Relaxed surfaces of Ba3AgTeFO6 (P21/m)

Miller indices refer to the conventional cell with roughly a = 6.1 Å, b = 6.0 Å, c = 11.2 Å, beta = 105.7°. A slab's termination, or an adsorbate's site, needn't be the most stable one. Unless it was free, the lattice is the bulk crystal's, which may come from another functional.

A (001) slab (2 Ag, 6 Ba, 2 F, 12 O and 2 Te atoms), relaxed in r2SCAN:
24
Lattice="5.9099 0 0 0 6.1242 0 0 0 25.0825" pbc="T T F"
F 4.432 5.778 7.843
O 1.477 3.381 8.394
Ba 4.432 3.25 8.55
Ba 1.477 6.056 8.594
O 0.11 1.695 10.06
O 2.845 1.695 10.06
Te 1.477 3.042 10.32
Ag 4.432 0.061 10.542
O 0.11 4.419 10.524
O 2.845 4.419 10.524
O 1.477 2.712 12.211
Ba 4.432 3.107 12.521
Ba 1.477 6.113 12.562
O 4.432 0.383 12.872
Ag 1.477 3.034 14.54
O 3.064 4.8 14.558
O 5.8 4.8 14.558
Te 4.432 0.053 14.763
O 3.065 1.401 15.023
O 5.8 1.401 15.023
Ba 4.432 3.164 16.488
Ba 1.477 5.969 16.533
O 4.432 5.838 16.688
F 1.477 3.442 17.24
